Relaxed structures from a DFT study of AlEt3 adsorbed on a free monolayer of MoS2

They can include metastable forms and reference structures, such as a clean host or a free molecule. Learned potentials proposed many of the starting structures, and made any amorphous part.

A slab (AlC6H15Mo16S32), relaxed in r2SCAN+rVV10 with the first atom held:
70
Lattice="12.6927 0 0 -6.3464 10.9922 0 0 0 24" pbc="T T F"
S 1.587 0.916 5
S 4.768 0.914 4.994
S 7.942 0.914 4.996
S 11.118 0.917 4.999
S 0.008 3.662 5.019
S 3.177 3.664 4.996
S 6.358 3.662 4.994
S 9.533 3.665 5.002
S -1.578 6.405 4.998
S 1.595 6.405 5
S 4.768 6.412 4.993
S 7.941 6.409 4.994
S -3.166 9.16 4.994
S 0.008 9.158 4.995
S 3.18 9.157 4.994
S 6.356 9.158 4.994
Mo 3.182 1.829 6.548
Mo 4.771 4.579 6.546
Mo -3.167 7.328 6.547
Mo 6.355 7.326 6.549
Mo 4.768 10.072 6.548
Mo 0.008 1.826 6.567
Mo 6.355 1.83 6.55
Mo 9.527 1.83 6.552
Mo -1.581 4.58 6.567
Mo 1.599 4.58 6.565
Mo 7.942 4.579 6.552
Mo 0.008 7.327 6.55
Mo 3.182 7.326 6.551
Mo -4.752 10.074 6.552
Mo -1.579 10.074 6.55
Mo 1.595 10.074 6.551
S 1.603 0.909 8.111
S 4.768 0.914 8.106
S 7.94 0.913 8.108
S 11.105 0.903 8.104
S 0.01 3.663 8.133
S 3.196 3.659 8.099
S 6.354 3.663 8.106
S 9.52 3.659 8.113
S -1.583 6.424 8.102
S 1.596 6.418 8.11
S 4.77 6.409 8.106
S 7.941 6.412 8.107
S -3.165 9.158 8.106
S 0.008 9.159 8.107
S 3.182 9.158 8.107
S 6.354 9.157 8.107
H 2.802 5.2 10.536
H -0.012 0.537 10.55
H 10.692 2.206 10.607
H 2.352 2.638 10.603
H -2.653 5.273 10.575
H -0.217 6.187 10.572
Al 0.051 3.682 11.122
C -0.617 5.521 11.347
C 12.11 0.787 11.45
C -1.206 2.184 11.364
C 1.978 3.342 11.357
C 2.879 4.579 11.434
C -2.139 5.673 11.454
H 3.937 4.326 11.558
H -2.456 6.715 11.563
H 5.019 10.988 11.585
H 0.12 0.716 12.284
H 10.955 2.404 12.303
H 2.054 2.777 12.299
H -2.533 5.124 12.313
H 2.6 5.222 12.273
H -0.148 5.89 12.272

A slab (AlC6H15Mo16S32), relaxed in r2SCAN+rVV10 with the first atom held:
70
Lattice="12.6927 0 0 -6.3464 10.9922 0 0 0 24" pbc="T T F"
S 1.587 0.916 5
S 4.763 0.914 5.003
S 7.934 0.916 5.004
S 11.107 0.919 5.001
S 0.006 3.667 5.008
S 3.171 3.668 5.006
S 6.346 3.665 5.005
S 9.521 3.665 5.003
S -1.581 6.415 5.006
S 1.587 6.413 5.029
S 4.756 6.416 5.009
S 7.931 6.412 5.002
S -3.171 9.162 5.002
S 0.001 9.155 5.011
S 3.173 9.156 5.006
S 6.348 9.159 5.002
Mo 0.002 1.832 6.559
Mo 3.175 1.829 6.555
Mo 6.347 1.833 6.56
Mo 9.521 1.833 6.559
Mo -1.586 4.58 6.559
Mo 1.588 4.575 6.573
Mo 4.761 4.581 6.561
Mo 7.934 4.581 6.559
Mo -3.175 7.33 6.555
Mo -0.004 7.331 6.576
Mo 3.178 7.332 6.574
Mo 6.347 7.329 6.56
Mo -4.758 10.077 6.557
Mo -1.585 10.076 6.562
Mo 1.588 10.077 6.56
Mo 4.762 10.079 6.555
S 1.589 0.915 8.114
S 4.76 0.917 8.115
S 7.935 0.918 8.116
S 11.108 0.916 8.113
S -0.003 3.658 8.119
S 3.18 3.652 8.109
S 6.348 3.665 8.117
S 9.52 3.665 8.116
S -1.601 6.41 8.108
S 1.588 6.412 8.141
S 4.767 6.413 8.121
S 7.934 6.413 8.114
S -3.174 9.16 8.115
S 0.001 9.168 8.124
S 3.18 9.173 8.11
S 6.348 9.163 8.114
H 4.309 4.788 10.489
H -1.203 4.863 10.535
H 1.864 3.903 10.618
H -0.778 7.422 10.55
H 3.761 7.867 10.799
H 2.366 8.92 10.91
Al 1.579 6.443 10.968
C 2.286 4.633 11.321
C -0.346 6.735 11.288
C 2.781 7.976 11.277
C 3.807 4.476 11.41
C -1.22 5.485 11.435
H 4.115 3.444 11.606
H -2.269 5.723 11.639
H 4.226 5.095 12.207
H -0.377 7.309 12.227
H 1.837 4.351 12.286
H -0.869 4.848 12.252
C 2.963 8.061 12.806
H 3.621 8.884 13.1
H 3.398 7.146 13.217
H 2.01 8.221 13.319

The free adsorbate (AlC6H15), relaxed in r2SCAN+rVV10:
22
AlC6H15
Al 0.006 0.001 0.001
C 2.173 -2.046 0.009
C 0.651 -1.853 -0.008
H 2.463 -3.1 -0.004
H 2.648 -1.571 -0.853
H 2.624 -1.599 0.898
H 0.197 -2.379 0.843
H 0.22 -2.358 -0.884
C 0.668 2.903 -0.009
C 1.279 1.496 -0.008
H 0.039 3.068 0.869
H 1.427 3.69 -0.014
H 0.032 3.064 -0.883
H 1.944 1.375 -0.874
H 1.951 1.379 0.853
C -2.845 -0.862 0.004
C -1.923 0.364 0.013
H -2.677 -1.485 -0.878
H -2.671 -1.501 0.873
H -3.904 -0.592 0.01
H -2.147 0.995 0.884
H -2.155 1.013 -0.843
